Relaxed structures from a DFT study of BH2 adsorbed on Mo(110) precovered with 10.7 O per nm²

They can include metastable forms and reference structures, such as a clean host or a free molecule. Learned potentials proposed many of the starting structures, and made any amorphous part.

A slab (BH2Mo64O12), relaxed in rev-vdW-DF2 with the first 32 atoms held:
79
Lattice="10.9074 0 0 -3.6358 10.2836 0 0 0 22.5" pbc="T T F"
Mo 0 0 6
Mo 2.727 0 6
Mo 5.454 0 6
Mo 8.181 0 6
Mo -0.909 2.571 6
Mo 1.818 2.571 6
Mo 4.545 2.571 6
Mo 7.272 2.571 6
Mo -1.818 5.142 6
Mo 0.909 5.142 6
Mo 3.636 5.142 6
Mo 6.363 5.142 6
Mo -2.727 7.713 6
Mo 0 7.713 6
Mo 2.727 7.713 6
Mo 5.454 7.713 6
Mo 0.909 1.285 8.226
Mo 3.636 1.285 8.226
Mo 6.363 1.285 8.226
Mo 9.089 1.285 8.226
Mo 0 3.856 8.226
Mo 2.727 3.856 8.226
Mo 5.454 3.856 8.226
Mo 8.181 3.856 8.226
Mo -0.909 6.427 8.226
Mo 1.818 6.427 8.226
Mo 4.545 6.427 8.226
Mo 7.272 6.427 8.226
Mo -1.818 8.998 8.226
Mo 0.909 8.998 8.226
Mo 3.636 8.998 8.226
Mo 6.363 8.998 8.226
Mo 0.923 5.131 10.436
Mo 3.661 5.113 10.44
Mo 2.746 7.712 10.426
Mo 4.576 2.547 10.456
Mo -0.893 2.566 10.475
Mo 1.843 2.554 10.458
Mo 7.279 2.567 10.482
Mo -1.781 5.124 10.492
Mo 6.388 5.122 10.48
Mo -2.684 7.679 10.503
Mo 0.037 7.688 10.48
Mo 5.47 7.69 10.477
Mo -3.616 10.262 10.482
Mo -0.864 10.251 10.485
Mo 1.826 10.282 10.469
Mo 4.554 10.275 10.482
Mo 0.952 1.139 12.64
Mo 2.746 3.832 12.57
Mo 1.952 6.339 12.619
Mo 3.723 9.006 12.647
Mo 9.147 1.223 12.727
Mo 3.649 1.275 12.737
Mo 6.409 1.274 12.724
Mo 0.076 3.712 12.724
Mo 8.241 3.784 12.725
Mo 5.457 3.887 12.747
Mo 7.393 6.368 12.729
Mo 4.615 6.483 12.663
Mo -1.704 8.874 12.728
Mo 1.056 8.931 12.728
Mo 6.475 8.943 12.731
Mo -0.741 6.291 12.775
O 2.265 0.292 13.868
O 5.003 0.284 13.877
O 7.718 0.301 13.889
O 10.49 0.311 13.897
O 9.597 2.842 13.903
O 6.792 2.925 13.9
O 3.972 2.969 13.872
O 8.707 5.424 13.902
O 5.873 5.535 13.884
O -0.331 7.949 13.884
O 7.785 8.012 13.916
O 4.992 8.073 13.874
B 1.093 5.113 14.149
H 1.777 6.09 14.576
H 0.66 4.358 14.993

A slab (BH2Mo64O12), relaxed in rev-vdW-DF2 with the first 32 atoms held:
79
Lattice="10.9074 0 0 -3.6358 10.2836 0 0 0 22.5" pbc="T T F"
Mo 0 0 6
Mo 2.727 0 6
Mo 5.454 0 6
Mo 8.181 0 6
Mo -0.909 2.571 6
Mo 1.818 2.571 6
Mo 4.545 2.571 6
Mo 7.272 2.571 6
Mo -1.818 5.142 6
Mo 0.909 5.142 6
Mo 3.636 5.142 6
Mo 6.363 5.142 6
Mo -2.727 7.713 6
Mo 0 7.713 6
Mo 2.727 7.713 6
Mo 5.454 7.713 6
Mo 0.909 1.285 8.226
Mo 3.636 1.285 8.226
Mo 6.363 1.285 8.226
Mo 9.089 1.285 8.226
Mo 0 3.856 8.226
Mo 2.727 3.856 8.226
Mo 5.454 3.856 8.226
Mo 8.181 3.856 8.226
Mo -0.909 6.427 8.226
Mo 1.818 6.427 8.226
Mo 4.545 6.427 8.226
Mo 7.272 6.427 8.226
Mo -1.818 8.998 8.226
Mo 0.909 8.998 8.226
Mo 3.636 8.998 8.226
Mo 6.363 8.998 8.226
Mo 5.472 -0.001 10.426
Mo 0.014 7.702 10.437
Mo 2.752 7.684 10.44
Mo -0.889 2.549 10.482
Mo 1.863 2.538 10.485
Mo 4.553 2.569 10.47
Mo 7.281 2.562 10.482
Mo -1.802 5.137 10.475
Mo 0.934 5.125 10.458
Mo 3.667 5.118 10.456
Mo 6.37 5.138 10.482
Mo -2.69 7.695 10.492
Mo 5.479 7.693 10.48
Mo -3.593 10.25 10.503
Mo -0.872 10.259 10.48
Mo 4.561 10.261 10.478
Mo 6.45 1.294 12.647
Mo 0.043 3.71 12.639
Mo 1.837 6.404 12.57
Mo 1.043 8.911 12.619
Mo 1.023 1.161 12.728
Mo 3.782 1.218 12.729
Mo 9.202 1.23 12.731
Mo 2.74 3.846 12.737
Mo 5.501 3.845 12.724
Mo 8.238 3.794 12.726
Mo -0.833 6.283 12.725
Mo 7.332 6.355 12.725
Mo 4.549 6.458 12.746
Mo 6.484 8.939 12.728
Mo 3.706 9.054 12.662
Mo -1.65 8.861 12.775
O 2.397 0.235 13.884
O 10.512 0.299 13.916
O 7.719 0.36 13.873
O 1.356 2.863 13.868
O 4.095 2.856 13.877
O 6.809 2.872 13.889
O 9.581 2.881 13.897
O 8.687 5.412 13.904
O 3.062 5.541 13.873
O 5.883 5.497 13.901
O 7.798 7.995 13.903
O 4.965 8.106 13.884
B 0.184 7.686 14.148
H 0.865 8.666 14.576
H -0.248 6.93 14.992

A slab (BH2Mo64O12), relaxed in rev-vdW-DF2 with the first 32 atoms held:
79
Lattice="10.9074 0 0 -3.6358 10.2836 0 0 0 22.5" pbc="T T F"
Mo 0 0 6
Mo 2.727 0 6
Mo 5.454 0 6
Mo 8.181 0 6
Mo -0.909 2.571 6
Mo 1.818 2.571 6
Mo 4.545 2.571 6
Mo 7.272 2.571 6
Mo -1.818 5.142 6
Mo 0.909 5.142 6
Mo 3.636 5.142 6
Mo 6.363 5.142 6
Mo -2.727 7.713 6
Mo 0 7.713 6
Mo 2.727 7.713 6
Mo 5.454 7.713 6
Mo 0.909 1.285 8.226
Mo 3.636 1.285 8.226
Mo 6.363 1.285 8.226
Mo 9.089 1.285 8.226
Mo 0 3.856 8.226
Mo 2.727 3.856 8.226
Mo 5.454 3.856 8.226
Mo 8.181 3.856 8.226
Mo -0.909 6.427 8.226
Mo 1.818 6.427 8.226
Mo 4.545 6.427 8.226
Mo 7.272 6.427 8.226
Mo -1.818 8.998 8.226
Mo 0.909 8.998 8.226
Mo 3.636 8.998 8.226
Mo 6.363 8.998 8.226
Mo 0.073 0.015 10.435
Mo 8.245 0.011 10.446
Mo -0.903 2.572 10.447
Mo 2.774 7.697 10.447
Mo 1.837 2.568 10.452
Mo 4.561 2.553 10.45
Mo 7.263 2.569 10.464
Mo 0.868 5.141 10.459
Mo 9.064 5.133 10.471
Mo 3.587 5.15 10.52
Mo 6.337 5.155 10.531
Mo -2.68 7.682 10.481
Mo 0.063 7.675 10.454
Mo 5.501 7.699 10.477
Mo -0.83 10.247 10.484
Mo 1.878 10.274 10.466
Mo 2.616 3.771 12.587
Mo -1.512 8.862 12.645
Mo 1.298 8.999 12.644
Mo 4.014 9.059 12.64
Mo 1.047 1.2 12.666
Mo 3.712 1.24 12.747
Mo 6.477 1.246 12.738
Mo 9.195 1.247 12.699
Mo -0.038 3.686 12.681
Mo 8.119 3.737 12.682
Mo 5.361 3.775 12.7
Mo -1.177 6.233 12.732
Mo 6.734 9.087 12.658
Mo 1.503 6.317 12.789
Mo 4.184 6.423 12.833
Mo 6.923 6.494 12.887
O -0.073 7.726 13.665
O 2.784 7.689 13.68
O 5.547 7.841 13.713
O 2.325 0.224 13.854
O 5.084 0.301 13.908
O 7.829 0.326 13.927
O 10.589 0.353 13.893
O 3.889 2.923 13.887
O 6.697 2.89 13.912
O 9.483 2.867 13.904
O 5.474 5.39 13.894
O 8.297 5.46 13.863
B 0.996 4.771 14.284
H 1.58 5.79 14.696
H 0.449 4.188 15.184

A slab (BH2Mo64O12), relaxed in rev-vdW-DF2 with the first 32 atoms held:
79
Lattice="10.9074 0 0 -3.6358 10.2836 0 0 0 22.5" pbc="T T F"
Mo 0 0 6
Mo 2.727 0 6
Mo 5.454 0 6
Mo 8.181 0 6
Mo -0.909 2.571 6
Mo 1.818 2.571 6
Mo 4.545 2.571 6
Mo 7.272 2.571 6
Mo -1.818 5.142 6
Mo 0.909 5.142 6
Mo 3.636 5.142 6
Mo 6.363 5.142 6
Mo -2.727 7.713 6
Mo 0 7.713 6
Mo 2.727 7.713 6
Mo 5.454 7.713 6
Mo 0.909 1.285 8.226
Mo 3.636 1.285 8.226
Mo 6.363 1.285 8.226
Mo 9.089 1.285 8.226
Mo 0 3.856 8.226
Mo 2.727 3.856 8.226
Mo 5.454 3.856 8.226
Mo 8.181 3.856 8.226
Mo -0.909 6.427 8.226
Mo 1.818 6.427 8.226
Mo 4.545 6.427 8.226
Mo 7.272 6.427 8.226
Mo -1.818 8.998 8.226
Mo 0.909 8.998 8.226
Mo 3.636 8.998 8.226
Mo 6.363 8.998 8.226
Mo 4.572 2.552 10.437
Mo -0.898 2.558 10.453
Mo 1.836 2.562 10.465
Mo 7.28 2.559 10.459
Mo -1.782 5.114 10.504
Mo 0.934 5.118 10.454
Mo 3.665 5.117 10.467
Mo 6.394 5.114 10.457
Mo -2.682 7.681 10.502
Mo 0.031 7.684 10.497
Mo 2.746 7.7 10.464
Mo 5.475 7.699 10.473
Mo -3.623 10.273 10.476
Mo -0.883 10.265 10.475
Mo 1.829 10.282 10.485
Mo 4.56 10.273 10.46
Mo 0.908 1.153 12.639
Mo 2.766 3.848 12.563
Mo 4.712 6.425 12.639
Mo 6.369 1.221 12.652
Mo 9.06 1.25 12.725
Mo 3.616 1.275 12.737
Mo 5.502 3.816 12.74
Mo 8.254 3.812 12.655
Mo 1.984 6.386 12.733
Mo 7.407 6.382 12.719
Mo -1.727 8.915 12.739
Mo 0.99 8.938 12.717
Mo 6.451 8.939 12.725
Mo 3.716 8.958 12.705
Mo 0.111 3.742 12.752
Mo -0.678 6.322 12.782
O 2.216 0.325 13.889
O 4.974 0.343 13.869
O 7.662 0.341 13.893
O 10.425 0.318 13.877
O 9.545 2.862 13.87
O 4.041 2.965 13.869
O 5.946 5.43 13.871
O 8.736 5.42 13.86
O -0.411 7.98 13.919
O 2.345 8.015 13.894
O 5.015 8.002 13.88
O 7.773 8.004 13.914
B 1.107 5.021 14.189
H 0.521 4.15 14.821
H 1.776 5.805 14.844

A slab (BH2Mo64O12), relaxed in rev-vdW-DF2 with the first 32 atoms held:
79
Lattice="10.9074 0 0 -3.6358 10.2836 0 0 0 22.5" pbc="T T F"
Mo 0 0 6
Mo 2.727 0 6
Mo 5.454 0 6
Mo 8.181 0 6
Mo -0.909 2.571 6
Mo 1.818 2.571 6
Mo 4.545 2.571 6
Mo 7.272 2.571 6
Mo -1.818 5.142 6
Mo 0.909 5.142 6
Mo 3.636 5.142 6
Mo 6.363 5.142 6
Mo -2.727 7.713 6
Mo 0 7.713 6
Mo 2.727 7.713 6
Mo 5.454 7.713 6
Mo 0.909 1.285 8.226
Mo 3.636 1.285 8.226
Mo 6.363 1.285 8.226
Mo 9.089 1.285 8.226
Mo 0 3.856 8.226
Mo 2.727 3.856 8.226
Mo 5.454 3.856 8.226
Mo 8.181 3.856 8.226
Mo -0.909 6.427 8.226
Mo 1.818 6.427 8.226
Mo 4.545 6.427 8.226
Mo 7.272 6.427 8.226
Mo -1.818 8.998 8.226
Mo 0.909 8.998 8.226
Mo 3.636 8.998 8.226
Mo 6.363 8.998 8.226
Mo 5.385 0.009 10.432
Mo 4.58 2.575 10.439
Mo -1.763 5.146 10.44
Mo 3.716 5.139 10.449
Mo 0.992 5.159 10.43
Mo -0.008 7.713 10.435
Mo 10.887 0.001 10.547
Mo -0.873 2.544 10.49
Mo 1.873 2.544 10.489
Mo 7.282 2.564 10.45
Mo 6.423 5.142 10.467
Mo -2.711 7.706 10.48
Mo 2.73 7.719 10.492
Mo 5.477 7.697 10.451
Mo -0.941 10.277 10.505
Mo 4.498 10.281 10.491
Mo 6.009 1.224 12.64
Mo 0.35 3.85 12.573
Mo 8.513 3.873 12.624
Mo 1.838 6.423 12.601
Mo 3.58 8.993 12.615
Mo 3.067 3.913 12.683
Mo 5.76 3.868 12.658
Mo -0.802 6.324 12.7
Mo 4.625 6.42 12.719
Mo 7.373 6.358 12.734
Mo -1.805 8.805 12.737
Mo 6.295 8.888 12.703
Mo 3.169 1.206 12.805
Mo 8.68 1.261 12.808
Mo 0.895 8.914 12.768
Mo 0.447 1.243 12.948
O 4.465 2.506 13.654
O 7.274 2.507 13.684
O -0.926 2.706 13.699
O 1.7 2.737 13.702
O 1.876 0.174 13.899
O 9.951 0.205 13.946
O 8.762 5.407 13.911
O 5.965 5.464 13.92
O 3.134 5.562 13.875
O 7.644 8.001 13.911
O 4.801 8.088 13.896
O 2.28 9.897 13.885
B 0.045 7.619 14.26
H 0.502 8.668 14.73
H -0.392 6.84 15.07

A slab (Mo64O12), relaxed in rev-vdW-DF2 with the first 32 atoms held:
76
Lattice="10.9074 0 0 -3.6358 10.2836 0 0 0 22.5" pbc="T T F"
Mo 0 0 6
Mo 2.727 0 6
Mo 5.454 0 6
Mo 8.181 0 6
Mo -0.909 2.571 6
Mo 1.818 2.571 6
Mo 4.545 2.571 6
Mo 7.272 2.571 6
Mo -1.818 5.142 6
Mo 0.909 5.142 6
Mo 3.636 5.142 6
Mo 6.363 5.142 6
Mo -2.727 7.713 6
Mo 0 7.713 6
Mo 2.727 7.713 6
Mo 5.454 7.713 6
Mo 0.909 1.285 8.226
Mo 3.636 1.285 8.226
Mo 6.363 1.285 8.226
Mo 9.089 1.285 8.226
Mo 0 3.856 8.226
Mo 2.727 3.856 8.226
Mo 5.454 3.856 8.226
Mo 8.181 3.856 8.226
Mo -0.909 6.427 8.226
Mo 1.818 6.427 8.226
Mo 4.545 6.427 8.226
Mo 7.272 6.427 8.226
Mo -1.818 8.998 8.226
Mo 0.909 8.998 8.226
Mo 3.636 8.998 8.226
Mo 6.363 8.998 8.226
Mo 1.846 2.562 10.449
Mo 3.664 5.108 10.429
Mo 0.911 5.15 10.446
Mo 2.727 7.706 10.448
Mo 5.452 0.003 10.47
Mo -0.89 2.566 10.464
Mo 4.571 2.556 10.458
Mo 7.274 2.571 10.477
Mo -1.8 5.136 10.484
Mo 6.377 5.123 10.479
Mo -2.69 7.675 10.487
Mo 0.028 7.701 10.47
Mo 5.466 7.692 10.481
Mo -3.603 10.263 10.495
Mo -0.861 10.26 10.473
Mo 4.56 10.28 10.481
Mo 0.961 1.164 12.649
Mo 0.055 3.697 12.628
Mo 2.71 3.854 12.573
Mo 1.915 6.362 12.555
Mo 3.712 9.037 12.64
Mo 9.147 1.222 12.741
Mo 3.652 1.281 12.724
Mo 6.43 1.312 12.719
Mo 8.226 3.758 12.721
Mo 7.366 6.354 12.719
Mo 4.579 6.489 12.67
Mo -1.707 8.851 12.704
Mo 6.494 8.933 12.734
Mo 5.444 3.902 12.75
Mo -0.815 6.283 12.801
Mo 1.098 9 12.794
O 2.281 0.228 13.842
O 0.592 7.322 13.819
O 5.006 0.324 13.902
O 7.721 0.324 13.896
O 10.504 0.308 13.896
O 9.627 2.869 13.889
O 3.944 2.981 13.853
O 6.777 2.95 13.922
O 8.721 5.408 13.908
O 5.856 5.554 13.887
O 7.817 7.991 13.91
O 4.989 8.103 13.858
